Relaxed structures: R-3m KDyS2(10-14) on F-43m CdS(110)

2 cells of KDyS2(10-14) on 3 of CdS(110), with [1-210] along [1-10]; the film is strained by +3.1% and +1.9% in the plane and −0.7% along its normal. The learned potential PET-MAD placed the film on the substrate, for up to three pairs of terminations. DFT then relaxed up to 6 Å on each side of the interface, with the rest of the substrate held and the rest of the film rigid, and the same atoms of each slab alone.

The interface (33 Cd, 14 Dy, 14 K and 61 S atoms), relaxed in r2SCAN+rVV10:
122
Lattice="4.1451 0 0 0 17.5861 0 0 0 56" pbc="T T F"
S 2.08 1.59 7.492
S 2.08 7.452 7.492
S 2.08 13.314 7.492
Cd 0.007 0.443 8.141
Cd 0.007 6.305 8.141
Cd 0.007 12.167 8.141
Cd 2.078 2.965 9.589
Cd 2.078 8.827 9.589
Cd 2.078 14.689 9.589
S 0.005 4.418 9.758
S 0.005 10.28 9.758
S 0.005 16.142 9.758
S 2.076 1.511 11.73
S 2.076 7.373 11.73
S 2.076 13.235 11.73
Cd 0.003 0.048 11.824
Cd 0.003 5.91 11.824
Cd 0.003 11.772 11.824
Cd 2.072 2.931 13.834
S 0 4.397 13.834
Cd 2.072 8.793 13.834
S 0 10.258 13.834
Cd 2.072 14.655 13.834
S 0 16.121 13.834
Cd 0 0 15.906
S 2.072 1.466 15.906
Cd 0 5.862 15.906
S 2.072 7.328 15.906
Cd 0 11.724 15.906
S 2.072 13.19 15.906
Cd 2.072 2.931 17.979
S 0 4.397 17.979
Cd 2.072 8.793 17.979
S 0 10.258 17.979
Cd 2.072 14.655 17.979
S 0 16.121 17.979
Cd 0 0 20.052
S 2.072 1.466 20.052
Cd 0 5.862 20.052
S 2.072 7.328 20.052
Cd 0 11.724 20.052
S 2.072 13.19 20.052
Cd 2.072 2.931 22.124
S 0 4.397 22.124
Cd 2.072 8.793 22.124
S 0 10.258 22.124
Cd 2.072 14.655 22.124
S 0 16.121 22.124
S 2.068 7.178 24.104
Cd 4.138 11.798 24.125
S 2.065 13.178 24.105
Cd 4.141 0.039 24.199
S 2.069 1.558 24.29
Cd 4.141 5.722 24.308
Cd 2.062 8.931 25.876
S 4.135 10.282 26.102
S 4.134 15.95 26.112
Cd 2.061 14.496 26.265
Cd 2.064 2.947 26.458
S 4.136 4.508 26.603
S 2.06 7.91 28.176
S 2.059 12.919 28.168
Cd 4.131 17.288 28.203
S 2.058 1.194 28.302
Cd 4.133 6.503 28.259
Cd 4.131 11.537 28.325
S 4.131 16.148 30.549
K 2.059 4.367 30.695
S 4.131 10.561 30.839
Dy 2.058 0.39 30.95
S 4.132 6.784 30.887
Dy 2.059 8.652 30.857
K 2.063 13.671 30.946
S 4.13 2.154 31.18
S 2.058 8.962 33.578
S 2.057 0.195 33.653
Dy 4.131 10.812 33.731
Dy 4.13 2.095 33.83
K 4.125 15.322 33.753
K 4.129 6.367 33.853
S 2.057 12.683 33.907
S 2.057 3.938 33.98
S 4.131 2.058 36.522
S 4.131 10.851 36.522
Dy 2.058 3.942 36.693
K 2.057 8.339 36.693
Dy 2.058 12.736 36.693
K 2.057 17.132 36.693
S 4.129 5.829 36.867
S 4.129 14.622 36.867
S 2.058 3.965 39.434
S 2.058 12.758 39.434
K 4.13 1.453 39.606
Dy 4.13 5.85 39.606
K 4.13 10.246 39.606
Dy 4.13 14.643 39.606
S 2.056 7.736 39.78
S 2.056 16.529 39.78
S 4.131 5.872 42.347
S 4.131 14.665 42.347
K 2.057 3.361 42.519
Dy 2.058 7.757 42.519
K 2.057 12.153 42.519
Dy 2.058 16.55 42.519
S 4.129 0.85 42.693
S 4.129 9.643 42.693
S 2.057 7.787 45.285
S 2.057 16.58 45.285
K 4.129 5.307 45.449
K 4.129 14.1 45.449
Dy 4.13 0.842 45.454
S 2.055 2.755 45.52
Dy 4.13 9.635 45.454
S 2.055 11.548 45.52
Dy 2.056 2.907 48.145
Dy 2.056 11.7 48.145
S 4.13 0.99 48.184
S 4.13 9.783 48.184
S 4.13 4.63 48.501
K 2.061 7.208 48.494
S 4.13 13.423 48.501
K 2.061 16.001 48.494

The strained slab of R-3m KDyS2(10-14) alone (14 Dy, 14 K and 28 S atoms), relaxed in r2SCAN+rVV10:
56
Lattice="4.1451 0 0 0 17.5861 0 0 0 32" pbc="T T F"
K 2.058 4.508 7.109
S 4.129 7.101 7.122
K 2.056 13.3 7.109
S 4.131 15.894 7.122
S 4.131 1.935 7.433
S 4.129 10.727 7.433
Dy 2.058 0.032 7.488
Dy 2.057 8.824 7.488
S 2.058 0.182 10.096
S 2.057 8.974 10.096
Dy 4.131 2.088 10.164
K 4.131 6.412 10.174
Dy 4.13 10.88 10.164
K 4.135 15.204 10.173
S 2.058 3.925 10.327
S 2.058 12.718 10.327
S 4.131 2.072 12.92
S 4.131 10.865 12.92
Dy 2.058 3.957 13.092
K 2.057 8.353 13.092
Dy 2.058 12.75 13.092
K 2.057 17.146 13.092
S 4.129 5.843 13.266
S 4.129 14.636 13.266
S 2.059 3.979 15.833
S 2.059 12.773 15.833
K 4.13 1.468 16.005
Dy 4.13 5.864 16.005
K 4.13 10.261 16.005
Dy 4.13 14.657 16.005
S 2.057 7.751 16.178
S 2.057 16.544 16.178
S 4.131 5.887 18.746
S 4.131 14.68 18.746
K 2.057 3.375 18.918
Dy 2.058 7.772 18.917
K 2.057 12.168 18.918
Dy 2.058 16.565 18.917
S 4.129 0.865 19.091
S 4.129 9.658 19.091
S 2.057 7.801 21.684
S 2.057 16.594 21.684
K 4.13 5.322 21.847
K 4.13 14.114 21.847
Dy 4.13 0.856 21.853
S 2.055 2.769 21.919
Dy 4.13 9.649 21.853
S 2.055 11.562 21.919
Dy 2.057 2.922 24.544
Dy 2.057 11.715 24.544
S 4.131 1.004 24.582
S 4.131 9.797 24.582
S 4.13 4.644 24.9
K 2.061 7.223 24.892
S 4.13 13.437 24.9
K 2.061 16.016 24.892
